Relaxed structures from a DFT study of C on Si's site near the interface of SiO2 on the polar faces of 4H-SiC

They can include metastable forms and reference structures, such as a clean host or a free molecule. Learned potentials proposed many of the starting structures, and made any amorphous part.

A periodic cell (C92H8O63Si119, charge -2), relaxed in HSE06:
282
Lattice="11.0972 0 0 -0.4268 11.089 0 -0.8096 0.6209 25.9901" pbc="T T T"
C 4.058 4.62 0.507
C 4.937 1.615 0.635
C 7.954 1.045 0.738
C 0.961 5.292 0.731
C 6.147 6.855 0.717
C 3.166 7.619 0.65
C 8.262 9.029 0.707
C 10.841 0.108 0.779
C 1.876 2.373 0.765
C 10.001 3.047 0.8
C 7.023 3.884 0.793
C 9.175 6.062 0.813
C 0.172 8.284 0.814
C 5.298 9.807 0.784
C 2.309 10.554 0.766
Si 3.623 2.882 1.229
Si 2.744 5.841 1.177
Si 5.726 5.122 1.308
Si 4.869 8.079 1.348
Si 7.024 10.323 1.278
Si 1.449 0.654 1.391
Si 6.586 2.168 1.361
Si 0.596 3.571 1.396
Si 8.726 4.315 1.404
Si -0.236 6.577 1.446
Si 7.845 7.318 1.357
Si 1.885 8.812 1.355
Si 9.969 9.494 1.387
Si 4.027 11.035 1.365
Si 9.622 1.36 1.507
C 2.733 5.833 3.126
C 6.576 2.144 3.241
C 3.604 2.888 3.157
C 5.709 5.104 3.201
C 7.86 7.313 3.236
C 4.861 8.066 3.223
C 1.886 8.799 3.237
C 7.017 10.308 3.192
C 4.018 11.029 3.241
C 1.45 0.662 3.265
C 9.583 1.382 3.338
C 0.601 3.601 3.269
C 8.719 4.351 3.271
C -0.239 6.564 3.295
C 9.981 9.515 3.263
Si 5.289 3.378 3.849
Si 2.323 4.116 3.827
Si 4.428 6.334 3.83
Si 6.574 8.566 3.841
Si 6.151 0.422 3.867
Si 3.166 1.172 3.861
Si 0.191 1.889 3.932
Si 8.279 2.626 3.9
Si 10.427 4.837 3.903
Si 7.419 5.588 3.862
Si 1.479 7.064 3.859
Si 9.564 7.798 3.896
Si 3.587 9.301 3.871
Si 0.599 10.02 3.888
Si 8.707 10.745 3.907
C 6.143 0.409 5.75
C 5.284 3.37 5.74
C 2.316 4.117 5.733
C 7.415 5.588 5.744
C 4.424 6.335 5.724
C 1.467 7.067 5.747
C 6.564 8.559 5.729
C 3.155 1.167 5.756
C 0.173 1.892 5.8
C 8.27 2.625 5.773
C 10.417 4.844 5.775
C 9.56 7.801 5.77
C 3.579 9.299 5.755
C 0.595 10.025 5.773
C 8.699 10.749 5.779
Si 1.453 0.663 6.415
Si 9.55 1.389 6.4
Si 6.557 2.128 6.384
Si 3.583 2.885 6.394
Si 0.611 3.624 6.397
Si 8.7 4.355 6.384
Si 5.699 5.101 6.361
Si 2.733 5.836 6.391
Si -0.243 6.574 6.384
Si 7.838 7.322 6.366
Si 4.856 8.061 6.372
Si 1.879 8.793 6.398
Si 9.985 9.526 6.407
Si 6.988 10.27 6.4
Si 4.007 11.021 6.392
C 8.697 4.353 8.25
C 5.689 5.101 8.229
C 7.828 7.329 8.226
C 4.85 8.059 8.248
C 1.442 0.667 8.296
C 9.542 1.385 8.263
C 6.546 2.117 8.255
C 3.575 2.88 8.283
C 0.606 3.627 8.27
C 2.719 5.835 8.277
C -0.246 6.58 8.251
C 1.87 8.794 8.276
C 9.981 9.532 8.277
C 6.98 10.273 8.274
C 3.996 11.018 8.273
Si 6.956 3.849 8.838
Si 9.124 6.115 8.841
Si 7.837 0.904 8.934
Si 4.846 1.646 8.943
Si 1.871 2.398 8.939
Si 9.999 3.1 8.873
Si 3.994 4.605 8.922
Si 1.012 5.348 8.937
Si 6.127 6.822 8.877
Si 3.152 7.562 8.924
Si 0.161 8.299 8.92
Si 8.265 9.043 8.905
Si 5.271 9.781 8.915
Si 2.297 10.518 8.923
Si -0.703 11.259 8.926
C 10 3.086 10.73
C 6.942 3.834 10.677
C 9.104 6.131 10.674
C 6.114 6.804 10.738
C 7.83 0.891 10.823
C 1.859 2.408 10.836
C 3.988 4.606 10.817
C 0.998 5.349 10.846
C 3.158 7.567 10.799
C 0.152 8.296 10.806
C 8.272 9.045 10.771
C 5.251 9.791 10.786
C 2.284 10.522 10.802
C -0.713 11.266 10.812
C 4.835 1.648 10.856
Si 8.683 4.368 11.102
Si 1.426 0.668 11.417
Si 6.572 2.14 11.441
Si 5.729 5.087 11.371
Si -0.334 6.571 11.43
Si 7.778 7.344 11.402
Si 1.871 8.785 11.421
Si 9.961 9.533 11.424
Si 9.521 1.402 11.477
Si 3.558 2.899 11.5
Si 0.551 3.622 11.481
Si 2.728 5.862 11.462
Si 4.923 8.069 11.462
Si 6.955 10.191 11.472
Si 3.987 10.99 11.471
C 8.674 4.376 12.824
C 5.768 5.062 13.239
C 6.545 8.523 13.19
C 1.429 0.666 13.268
C -0.405 6.567 13.343
C 7.693 7.392 13.267
C 5.013 8.082 13.339
C 1.868 8.787 13.292
C 9.96 9.546 13.304
C 6.923 10.1 13.34
C 6.585 2.139 13.353
C 0.508 3.626 13.434
C 2.752 5.888 13.367
C 3.986 10.972 13.386
C 9.5 1.416 13.454
C 3.54 2.914 13.45
Si 7.554 5.499 13.79
Si 8.291 2.891 13.873
Si 5.317 3.392 13.934
Si 10.121 4.809 13.867
Si 4.58 6.344 13.908
Si 1.353 7.086 13.909
Si 9.399 7.846 13.903
Si 0.584 10.025 13.891
Si 6.146 0.363 13.964
Si 3.127 1.133 13.951
Si 0.163 1.848 14.005
Si 2.219 4.206 14.044
Si 3.598 9.19 14.01
Si 8.613 10.692 13.986
C 8.639 4.408 15.136
H 1.216 7.155 15.362
O 4.842 6.155 15.53
O 9.214 7.937 15.517
O 0.651 10.19 15.533
O 6.03 0.544 15.569
O 2.931 1.018 15.579
O 5.505 3.616 15.556
O 3.35 8.946 15.622
O 8.614 10.475 15.617
O 0.405 1.623 15.661
O 2.009 4.476 15.668
Si 1.524 0.514 16.22
H 8.62 4.438 16.22
Si 8.408 9.048 16.413
Si 5.226 4.905 16.492
O 6.882 8.703 16.719
H 10.409 1.703 17.041
Si 6.263 0.919 17.112
Si 2.454 5.145 17.086
O 2.517 6.751 17.06
Si 3.197 8.24 17.095
O 7.494 1.968 17.272
O 3.928 4.573 17.396
O 6.333 5.222 17.62
O 4.935 1.673 17.689
O 4.658 8.176 17.714
O 9.204 9.009 17.837
O 1.264 11.463 17.814
O 10.042 1.521 17.916
O 6.169 10.688 17.921
O 2.152 9.066 18.026
Si 5.962 9.058 18.227
O 1.573 4.599 18.334
Si 8.667 2.206 18.352
O 8.872 3.814 18.512
O 9.142 6.488 18.727
Si 1.616 10.297 18.921
Si 8.642 8.022 18.993
O 7.052 8.168 19.129
Si 4.629 2.27 19.16
Si 5.953 5.089 19.227
O 3.053 2.61 19.341
O 5.484 3.575 19.522
Si 8.804 5.104 19.481
Si 1.948 3.724 19.655
H 4.952 6.059 19.66
O 5.11 9.526 19.702
O 8.241 1.523 19.762
O 0.258 10.047 19.762
O 7.315 5.261 20.085
O 2.728 10.63 20.053
O 5.118 1.15 20.2
O 0.588 3.024 20.192
O 9.315 8.489 20.384
Si 4.328 10.669 20.442
O 9.831 4.851 20.703
O 2.47 4.692 20.882
Si -0.855 9.701 20.867
Si 8.743 1.162 21.242
Si -0.457 3.59 21.298
O 9.309 10.966 21.27
O 9.63 2.43 21.748
O 1.075 6.708 21.8
O 4.713 10.581 22.047
O 7.436 0.952 22.203
Si 1.684 5.252 22.18
O -0.124 9.089 22.194
O 0.466 4.205 22.507
Si 0.225 7.65 22.801
Si 5.673 11.491 22.97
O 9.986 6.814 23.238
O 2.568 5.478 23.52
O 5.185 1.493 23.741
O 8.825 4.465 24.124
O 1.164 7.865 24.112
O 4.18 3.681 24.245
O 5.091 5.991 24.334
O 3.939 8.186 24.299
O 6.675 8.247 24.312
O 6.184 10.664 24.265
O 2.63 1.58 24.378
O 9.734 2.03 24.351
O 2.365 10.104 24.35
O 8.722 10.366 24.366
O -0.005 11.273 24.353
Si 9.59 5.88 24.485
Si 3.707 5.15 24.617
Si 4.109 2.166 24.718
Si 5.319 7.513 24.842
Si 2.445 8.556 24.797
Si 7.309 9.681 24.839
Si 1.496 11.322 24.913
Si 9.625 11.63 24.909
Si 8.775 3.126 25.066
O -0.11 5.646 25.314
O 7.411 2.163 25.352
O 8.55 6.758 25.373
H 0.978 3.001 25.662
H 6.243 4.493 25.69
H -0.659 8.859 25.71
H 4.464 10.438 25.681

A periodic cell (C92H8O63Si119, charge -2), relaxed in HSE06:
282
Lattice="11.0972 0 0 -0.4268 11.089 0 -0.8096 0.6209 25.9901" pbc="T T T"
C 4.057 4.621 0.507
C 4.937 1.616 0.634
C 3.165 7.621 0.65
C 7.953 1.046 0.737
C 0.96 5.293 0.73
C 6.147 6.857 0.717
C 8.262 9.03 0.707
C 10.841 0.109 0.779
C 1.876 2.374 0.765
C 10 3.048 0.799
C 7.022 3.885 0.792
C 9.175 6.063 0.813
C 0.172 8.285 0.813
C 5.298 9.808 0.784
C 2.308 10.555 0.766
Si 3.623 2.883 1.229
Si 2.744 5.843 1.177
Si 5.726 5.123 1.307
Si 4.869 8.08 1.347
Si 7.023 10.324 1.278
Si 1.449 0.656 1.391
Si 6.585 2.169 1.361
Si 0.595 3.573 1.396
Si 8.725 4.316 1.404
Si -0.236 6.578 1.446
Si 7.844 7.319 1.357
Si 1.885 8.813 1.355
Si 9.969 9.495 1.387
Si 4.026 11.036 1.364
Si 9.621 1.361 1.507
C 2.732 5.834 3.126
C 6.575 2.146 3.241
C 3.604 2.889 3.157
C 5.709 5.105 3.2
C 7.859 7.314 3.236
C 4.861 8.067 3.223
C 1.886 8.8 3.236
C 7.016 10.309 3.192
C 4.017 11.03 3.24
C 1.45 0.663 3.265
C 9.583 1.383 3.337
C 0.6 3.602 3.269
C 8.718 4.352 3.27
C -0.239 6.565 3.294
C 9.981 9.516 3.263
Si 5.288 3.379 3.848
Si 2.323 4.117 3.827
Si 4.427 6.335 3.83
Si 6.574 8.567 3.841
Si 6.151 0.423 3.867
Si 3.165 1.173 3.861
Si 0.19 1.89 3.932
Si 8.278 2.627 3.9
Si 10.427 4.838 3.903
Si 7.418 5.59 3.862
Si 1.478 7.066 3.859
Si 9.563 7.799 3.896
Si 3.586 9.302 3.871
Si 0.599 10.021 3.888
Si 8.706 10.746 3.907
C 6.142 0.41 5.749
C 5.283 3.371 5.739
C 2.315 4.118 5.732
C 7.415 5.589 5.744
C 4.424 6.336 5.724
C 1.467 7.068 5.747
C 6.564 8.56 5.729
C 3.155 1.168 5.755
C 0.173 1.893 5.8
C 8.27 2.626 5.772
C 10.417 4.845 5.774
C 9.56 7.802 5.77
C 3.578 9.299 5.755
C 0.595 10.026 5.773
C 8.698 10.75 5.779
Si 1.452 0.664 6.414
Si 9.55 1.389 6.4
Si 6.557 2.129 6.384
Si 3.583 2.886 6.394
Si 0.611 3.625 6.397
Si 8.7 4.356 6.383
Si 5.699 5.102 6.361
Si 2.732 5.837 6.391
Si -0.243 6.575 6.384
Si 7.837 7.323 6.366
Si 4.855 8.062 6.371
Si 1.878 8.794 6.397
Si 9.985 9.527 6.407
Si 6.987 10.271 6.4
Si 4.006 11.022 6.392
C 8.696 4.353 8.249
C 5.688 5.101 8.229
C 7.828 7.33 8.225
C 4.849 8.059 8.248
C 1.442 0.667 8.296
C 9.542 1.386 8.263
C 6.546 2.117 8.255
C 3.574 2.881 8.282
C 0.606 3.627 8.269
C 2.718 5.836 8.277
C -0.247 6.581 8.251
C 1.869 8.795 8.276
C 9.98 9.533 8.277
C 6.98 10.274 8.274
C 3.996 11.019 8.273
Si 6.956 3.85 8.838
Si 9.124 6.115 8.841
Si 7.837 0.905 8.934
Si 4.845 1.646 8.943
Si 1.87 2.399 8.939
Si 9.998 3.1 8.872
Si 3.994 4.606 8.922
Si 1.011 5.348 8.937
Si 6.126 6.823 8.877
Si 3.151 7.562 8.924
Si 0.161 8.299 8.92
Si 8.264 9.044 8.905
Si 5.271 9.781 8.915
Si 2.296 10.519 8.923
Si -0.703 11.259 8.926
C 10 3.086 10.73
C 6.941 3.834 10.677
C 9.104 6.131 10.674
C 6.114 6.804 10.738
C 7.83 0.891 10.822
C 1.859 2.408 10.836
C 3.987 4.606 10.817
C 0.997 5.349 10.846
C 3.158 7.568 10.799
C 0.151 8.296 10.806
C 8.272 9.046 10.771
C 5.251 9.792 10.786
C 2.283 10.522 10.802
C -0.714 11.267 10.812
C 4.834 1.648 10.856
Si 8.682 4.368 11.102
Si 1.425 0.668 11.417
Si 6.572 2.14 11.441
Si 5.728 5.087 11.371
Si -0.335 6.571 11.431
Si 7.777 7.344 11.403
Si 1.87 8.786 11.421
Si 9.961 9.534 11.424
Si 9.521 1.402 11.476
Si 3.558 2.899 11.5
Si 0.55 3.622 11.481
Si 2.727 5.862 11.462
Si 4.922 8.07 11.462
Si 6.955 10.192 11.472
Si 3.986 10.991 11.471
C 8.674 4.376 12.824
C 5.768 5.062 13.238
C 6.545 8.523 13.189
C 1.429 0.667 13.268
C -0.405 6.567 13.343
C 7.692 7.393 13.267
C 5.013 8.082 13.339
C 1.868 8.787 13.292
C 9.96 9.546 13.303
C 6.923 10.1 13.34
C 6.585 2.139 13.353
C 3.539 2.914 13.45
C 0.508 3.626 13.434
C 2.752 5.888 13.367
C 3.985 10.972 13.386
C 9.5 1.416 13.454
Si 7.554 5.498 13.79
Si 8.29 2.891 13.873
Si 5.317 3.392 13.934
Si 10.12 4.809 13.867
Si 4.58 6.344 13.908
Si 1.353 7.086 13.909
Si 9.398 7.846 13.903
Si 0.583 10.025 13.891
Si 6.146 0.363 13.964
Si 3.127 1.133 13.951
Si 0.163 1.849 14.004
Si 2.219 4.206 14.044
Si 3.597 9.191 14.009
Si 8.613 10.692 13.985
C 8.638 4.407 15.135
H 1.216 7.155 15.362
O 4.843 6.155 15.529
O 9.214 7.937 15.517
O 0.651 10.19 15.533
O 6.032 0.543 15.57
O 2.931 1.018 15.579
O 5.503 3.614 15.555
O 3.35 8.946 15.622
O 8.613 10.475 15.616
O 0.405 1.623 15.66
O 2.008 4.477 15.668
Si 1.523 0.514 16.219
H 8.617 4.437 16.22
Si 8.408 9.048 16.413
Si 5.226 4.904 16.491
O 6.882 8.702 16.718
H 10.404 1.693 17.038
Si 6.263 0.918 17.112
Si 2.455 5.146 17.086
O 2.518 6.752 17.06
Si 3.197 8.241 17.094
O 7.489 1.974 17.273
O 3.928 4.573 17.395
O 6.335 5.221 17.618
O 4.932 1.667 17.69
O 4.657 8.179 17.714
O 9.204 9.01 17.836
O 1.264 11.464 17.814
O 10.034 1.511 17.912
O 6.176 10.689 17.921
O 2.15 9.066 18.025
Si 5.964 9.058 18.226
O 1.574 4.599 18.334
Si 8.666 2.206 18.351
O 8.881 3.812 18.509
O 9.144 6.488 18.725
Si 1.616 10.297 18.92
Si 8.643 8.021 18.992
O 7.052 8.167 19.127
Si 4.629 2.268 19.159
Si 5.956 5.087 19.225
O 3.054 2.611 19.342
O 5.486 3.572 19.517
Si 8.808 5.103 19.478
Si 1.948 3.725 19.655
H 4.956 6.056 19.66
O 5.113 9.529 19.701
O 8.239 1.526 19.762
O 0.258 10.05 19.763
O 7.319 5.256 20.082
O 2.729 10.629 20.052
O 5.118 1.15 20.202
O 0.589 3.023 20.191
O 9.316 8.488 20.382
Si 4.329 10.669 20.442
O 9.834 4.852 20.701
O 2.47 4.692 20.882
Si -0.856 9.701 20.866
Si 8.742 1.163 21.242
Si -0.456 3.59 21.297
O 9.306 10.966 21.268
O 9.631 2.43 21.747
O 1.075 6.709 21.801
O 4.714 10.58 22.046
O 7.436 0.953 22.203
Si 1.684 5.253 22.18
O -0.125 9.09 22.194
O 0.467 4.205 22.507
Si 0.225 7.651 22.801
Si 5.672 11.491 22.969
O 9.985 6.815 23.238
O 2.568 5.478 23.52
O 5.183 1.493 23.739
O 8.824 4.466 24.124
O 1.163 7.867 24.112
O 4.181 3.682 24.245
O 5.091 5.992 24.334
O 3.938 8.187 24.299
O 6.674 8.248 24.312
O 2.365 10.106 24.35
O 6.184 10.666 24.265
O 2.629 1.581 24.378
O 9.733 2.032 24.35
O 8.722 10.367 24.366
O -0.005 11.275 24.353
Si 9.59 5.881 24.485
Si 3.707 5.151 24.617
Si 4.109 2.167 24.718
Si 5.318 7.514 24.842
Si 2.445 8.557 24.796
Si 7.309 9.682 24.838
Si 1.496 11.324 24.913
Si 9.624 11.631 24.908
Si 8.774 3.127 25.066
O -0.11 5.648 25.314
O 7.41 2.165 25.351
O 8.549 6.759 25.373
H 0.978 3.002 25.662
H 6.243 4.495 25.689
H -0.659 8.86 25.71
H 4.463 10.439 25.681

A periodic cell (C91H8O63Si120), relaxed in r2SCAN:
282
Lattice="11.0972 0 0 -0.4268 11.089 0 -0.8096 0.6209 25.9901" pbc="T T T"
C 4.061 4.63 0.501
C 4.93 1.631 0.645
C 3.174 7.617 0.625
C 7.965 1.032 0.728
C 0.974 5.294 0.723
C 6.161 6.855 0.694
C 8.277 9.019 0.693
C 10.854 0.102 0.757
C 1.888 2.373 0.753
C 10.017 3.043 0.78
C 7.035 3.881 0.769
C 9.185 6.058 0.809
C 0.185 8.28 0.796
C 5.306 9.809 0.775
C 2.32 10.551 0.752
Si 3.625 2.892 1.23
Si 2.756 5.846 1.167
Si 6.598 2.166 1.338
Si 5.74 5.122 1.286
Si 7.856 7.313 1.344
Si 4.88 8.078 1.326
Si 1.898 8.809 1.337
Si 7.037 10.312 1.262
Si 1.462 0.651 1.372
Si 0.608 3.571 1.377
Si 8.74 4.308 1.382
Si -0.223 6.576 1.429
Si 9.985 9.49 1.369
Si 4.035 11.035 1.354
Si 9.636 1.355 1.487
C 2.753 5.833 3.121
C 6.598 2.14 3.226
C 3.621 2.888 3.157
C 5.731 5.101 3.187
C 7.879 7.309 3.227
C 4.881 8.062 3.211
C 1.907 8.795 3.227
C 7.038 10.301 3.184
C 4.038 11.025 3.234
C 1.472 0.657 3.254
C 9.606 1.377 3.323
C 0.622 3.598 3.256
C 8.739 4.346 3.255
C -0.218 6.561 3.282
C 10.003 9.51 3.252
Si 5.312 3.375 3.832
Si 2.344 4.115 3.815
Si 7.441 5.584 3.846
Si 4.451 6.331 3.817
Si 1.499 7.061 3.846
Si 6.594 8.56 3.829
Si 6.174 0.417 3.852
Si 3.188 1.167 3.85
Si 0.215 1.884 3.913
Si 8.302 2.622 3.881
Si 10.449 4.833 3.885
Si 9.585 7.794 3.882
Si 3.609 9.296 3.859
Si 0.621 10.015 3.875
Si 8.73 10.739 3.891
C 6.174 0.404 5.747
C 5.316 3.367 5.732
C 2.348 4.112 5.727
C 7.445 5.585 5.739
C 4.456 6.332 5.722
C 1.496 7.061 5.743
C 6.593 8.554 5.73
C 3.189 1.157 5.756
C 0.208 1.884 5.788
C 8.302 2.62 5.762
C 10.448 4.838 5.764
C 9.588 7.796 5.765
C 3.61 9.291 5.755
C 0.623 10.017 5.772
C 8.729 10.742 5.773
Si 5.731 5.097 6.35
Si 1.487 0.654 6.401
Si 9.586 1.384 6.377
Si 6.589 2.126 6.367
Si 3.617 2.878 6.38
Si 0.646 3.617 6.375
Si 8.732 4.351 6.365
Si 2.765 5.831 6.377
Si -0.213 6.567 6.37
Si 7.869 7.317 6.358
Si 4.887 8.056 6.368
Si 1.909 8.785 6.387
Si 10.012 9.517 6.399
Si 7.02 10.265 6.387
Si 4.042 11.011 6.388
C 9.587 1.381 8.249
C 6.585 2.115 8.249
C 8.735 4.349 8.241
C 5.726 5.094 8.229
C -0.211 6.572 8.247
C 7.866 7.324 8.235
C 1.488 0.653 8.293
C 3.617 2.869 8.28
C 0.651 3.616 8.253
C 2.76 5.827 8.274
C 4.89 8.054 8.266
C 1.909 8.784 8.278
C 10.012 9.521 8.291
C 7.022 10.271 8.283
C 4.044 11.003 8.291
Si 10.046 3.099 8.841
Si 6.997 3.848 8.825
Si 9.163 6.106 8.83
Si 7.884 0.914 8.895
Si 4.887 1.637 8.937
Si 1.914 2.386 8.925
Si 4.034 4.592 8.913
Si 1.052 5.335 8.912
Si 6.167 6.81 8.874
Si 3.187 7.55 8.915
Si 0.204 8.288 8.912
Si 8.295 9.035 8.91
Si 5.323 9.771 8.927
Si 2.341 10.504 8.924
Si -0.656 11.253 8.907
C 10.058 3.089 10.699
C 6.989 3.834 10.673
C 9.153 6.114 10.681
C 7.894 0.925 10.804
C 1.909 2.388 10.832
C 4.031 4.585 10.819
C 1.039 5.332 10.82
C 6.165 6.794 10.75
C 3.19 7.546 10.81
C 0.2 8.284 10.807
C 8.284 9.038 10.834
C 2.346 10.499 10.817
C -0.658 11.258 10.8
C 4.888 1.628 10.867
C 5.341 9.766 10.859
Si 8.733 4.343 11.1
Si 1.487 0.65 11.418
Si 9.609 1.425 11.437
Si 6.611 2.16 11.434
Si 5.765 5.065 11.382
Si -0.273 6.553 11.417
Si 7.848 7.269 11.407
Si 4.907 8.004 11.447
Si 10.019 9.526 11.403
Si 7.041 10.304 11.393
Si 3.602 2.876 11.504
Si 0.607 3.61 11.457
Si 2.752 5.823 11.453
Si 1.917 8.774 11.457
Si 4.04 10.971 11.496
C 8.742 4.306 12.822
O 7.136 10.63 13.192
C 1.497 0.634 13.275
C 5.802 5.006 13.258
C 2.742 5.813 13.347
C -0.346 6.54 13.318
C 7.75 7.215 13.306
C 5.026 7.882 13.308
C 1.937 8.765 13.332
C 9.974 9.54 13.268
C 9.614 1.452 13.413
C 6.637 2.164 13.355
C 0.56 3.607 13.409
C 4.102 10.929 13.421
C 3.582 2.872 13.471
Si 7.61 5.378 13.793
Si 8.367 2.861 13.88
Si 10.182 4.781 13.859
Si 4.526 6.206 13.89
Si 1.401 7.055 13.917
Si 9.472 7.801 13.871
C 6.499 7.915 13.91
Si 0.637 9.996 13.908
Si 8.786 10.816 13.915
Si 6.184 0.474 13.979
Si 3.192 1.088 13.975
Si 0.257 1.859 13.996
Si 5.345 3.368 13.959
Si 2.234 4.164 14.05
Si 3.749 9.123 14.159
C 8.705 4.369 15.15
H 1.241 7.066 15.367
O 4.643 6.046 15.535
O 9.466 7.974 15.495
Si 6.252 8.722 15.453
O 8.669 10.587 15.516
O 6.191 0.614 15.577
O 2.98 0.945 15.603
O 5.518 3.57 15.592
O 0.619 10.197 15.551
O 0.464 1.657 15.657
O 1.973 4.442 15.668
O 3.146 8.835 15.701
Si 1.535 0.513 16.233
H 8.676 4.404 16.236
Si 8.44 9.061 16.188
Si 5.135 4.845 16.514
H 10.431 1.842 17.105
Si 2.377 5.067 17.119
Si 6.224 0.867 17.169
O 2.426 6.678 17.192
Si 2.998 8.199 17.187
O 7.459 1.875 17.386
O 3.85 4.468 17.426
O 6.23 5.267 17.625
O 4.875 1.585 17.721
O 8.937 9.086 17.734
O 1.239 11.486 17.834
O 4.46 8.23 17.883
O 5.996 10.506 17.878
O 10.04 1.601 17.956
O 1.976 9.04 18.126
O 1.461 4.505 18.331
Si 8.644 2.233 18.42
O 8.763 3.856 18.536
Si 5.567 9.126 18.639
O 8.991 6.578 18.721
Si 8.45 8.102 18.922
O 6.828 8.157 18.919
Si 1.464 10.322 18.97
Si 4.545 2.266 19.164
Si 5.869 5.086 19.237
O 2.972 2.585 19.358
O 5.455 3.545 19.483
Si 8.717 5.169 19.49
Si 1.85 3.691 19.688
H 4.829 6.009 19.682
O 0.06 10.104 19.726
O 8.208 1.515 19.805
O 4.944 9.574 20.048
O 7.223 5.314 20.097
O 2.55 10.654 20.149
O 5.008 1.168 20.247
O 0.489 3.014 20.253
O 9.009 8.689 20.312
O 9.792 4.943 20.672
Si 4.091 10.785 20.672
O 2.405 4.682 20.878
Si 10.075 9.764 20.873
Si 8.669 1.236 21.321
Si -0.544 3.669 21.333
O 9.265 11.068 21.388
O 9.478 2.566 21.785
O 1.05 6.75 21.755
O -0.256 9.062 22.117
O 7.337 0.982 22.225
Si 1.644 5.297 22.179
O 4.499 10.73 22.239
O 0.396 4.283 22.525
Si 0.182 7.666 22.77
Si 5.622 11.553 23.083
O 9.961 6.807 23.206
O 2.539 5.557 23.503
O 5.237 1.595 23.87
O 8.839 4.458 24.099
O 1.129 7.926 24.065
O 4.063 3.701 24.211
O 9.785 2.029 24.32
O 5.088 5.978 24.313
O 3.936 8.167 24.266
O 6.678 8.242 24.273
O 2.4 10.109 24.334
O 8.709 10.373 24.329
O 6.162 10.649 24.296
O 0.004 11.22 24.331
O 2.62 1.572 24.362
Si 9.595 5.877 24.469
Si 3.673 5.185 24.602
Si 4.062 2.211 24.756
Si 5.325 7.504 24.816
Si 2.444 8.554 24.767
Si 7.316 9.667 24.829
Si 1.503 11.307 24.9
Si 9.639 11.618 24.884
Si 8.81 3.117 25.042
O 7.463 2.128 25.32
O -0.089 5.66 25.282
O 8.55 6.76 25.351
H 0.996 3.005 25.647
H 6.258 4.49 25.664
H -0.642 8.853 25.691
H 4.464 10.44 25.673
